Relaxed structures: CaSnO3/PbTiO3 on BaHf0.25Ti0.75O3(001)

Each layer is strained to the substrate's lattice, and an alloy is one ordered cell. In a superlattice, the layers' middles were held while the interfaces relaxed.

Bulk PbTiO3, strained in its (001) plane, started from a⁻a⁻c⁻ tilts (PbTiO3), relaxed in r2SCAN:
{"group": "Imma", "cell": {"a": 5.713, "b": 7.701, "c": 5.713}, "sites": [["O", "4e", 0, 0.25, 0.0294], ["O", "8g", 0.25, 0.0177, 0.75], ["Pb", "4e", 0, 0.25, 0.5074], ["Ti", "4a", 0, 0, 0]]}

A superlattice of the two layers (11 Ca, 72 O, 13 Pb, 11 Sn and 13 Ti atoms), relaxed in r2SCAN:
120
Lattice="5.713 0 0 0 5.713 0 0 0 46.4583" pbc="T T T"
Ti 2.819 2.76 0.1
Sn 0 5.661 0.077
O 4.105 1.358 0.376
O 4.393 4.142 0.399
Ca 5.675 2.626 1.92
O 2.349 3.014 1.947
Ca 2.888 5.416 1.925
O 0.556 0.227 2.001
O 3.984 1.132 3.499
O 4.566 4.001 3.492
Sn 5.693 0.002 3.924
Sn 2.865 2.843 3.914
O 1.152 1.688 4.327
O 1.697 4.537 4.297
Ca 2.786 0.269 5.837
Ca 0.065 3.128 5.848
O 3.46 2.623 5.853
O 5.106 5.476 5.857
O 1.156 1.691 7.378
O 1.7 4.548 7.378
Sn 0 0 7.792
Sn 2.857 2.857 7.792
O 4.013 1.165 8.206
O 4.557 4.022 8.206
O 0.596 0.226 9.74
Ca 5.651 2.583 9.74
O 2.26 3.083 9.74
Ca 2.918 5.44 9.74
O 4.013 1.165 11.274
O 4.557 4.022 11.274
Sn 0 0 11.688
Sn 2.857 2.857 11.688
O 1.156 1.691 12.102
O 1.7 4.548 12.102
Ca 2.795 0.273 13.636
O 3.453 2.63 13.636
Ca 0.062 3.13 13.636
O 5.117 5.487 13.636
O 1.155 1.69 15.152
O 1.698 4.552 15.175
Sn 5.706 0.008 15.578
Sn 2.852 2.854 15.575
O 4.004 1.164 15.994
O 4.55 4.027 16.004
O 0.579 0.248 17.521
O 2.254 3.063 17.512
Ca 2.901 5.43 17.518
Ca 5.639 2.607 17.553
O 4 1.182 19.071
O 4.505 4.052 19.09
Sn 5.697 0.009 19.459
Sn 2.816 2.845 19.463
O 1.648 4.528 19.777
O 1.084 1.742 19.871
O 3.309 2.77 21.445
Pb 2.798 0.164 21.481
Ca 0.006 3.119 21.524
O 5.372 5.519 21.468
O 1.297 1.44 23.116
O 1.492 4.214 23.146
Ti 5.672 0.197 23.334
Ti 2.909 3.039 23.327
O 4.245 1.329 23.516
O 4.337 4.163 23.52
Pb 2.853 0.297 25.313
O 2.679 2.717 25.272
Pb 0.048 3.151 25.278
O 0.189 5.585 25.269
O 4.287 1.34 27.085
O 4.286 4.205 27.084
Ti 0.001 0.178 27.195
Ti 2.876 3.039 27.195
O 1.43 1.332 27.326
O 1.439 4.194 27.324
Pb 2.842 0.222 29.149
O 3.017 2.757 29.127
Pb 0.039 3.077 29.143
O 5.555 5.615 29.127
O 1.428 1.429 30.918
O 1.429 4.285 30.918
Ti 0 0 31.055
Ti 2.857 2.857 31.055
O 4.284 1.428 31.192
O 4.285 4.284 31.192
O 0.169 0 32.98
Pb 2.899 0 32.98
O 2.688 2.857 32.98
Pb 5.67 2.856 32.98
O 4.284 1.428 34.768
O 4.285 4.284 34.768
Ti 0 0 34.906
Ti 2.857 2.857 34.906
O 1.428 1.429 35.043
O 1.429 4.285 35.043
Pb 2.814 0 36.831
O 5.544 0 36.831
Pb 0.043 2.857 36.831
O 3.025 2.856 36.831
O 1.435 1.525 38.639
O 1.419 4.383 38.636
Ti 5.688 5.552 38.75
Ti 2.885 2.693 38.762
O 4.278 1.491 38.865
O 4.293 4.35 38.864
O 0.153 0.138 40.69
Pb 0.05 2.567 40.675
O 2.703 3.002 40.69
Pb 2.82 5.411 40.68
O 4.293 1.524 42.482
O 4.287 4.372 42.494
Ti 2.891 2.682 42.641
Ti 5.683 5.551 42.604
O 1.426 1.557 42.726
O 1.422 4.407 42.739
O 5.499 0.169 44.522
Pb 0.029 2.656 44.49
Pb 2.815 5.448 44.52
O 3.059 2.969 44.563
O 1.291 1.661 46.314
O 1.642 4.462 46.317
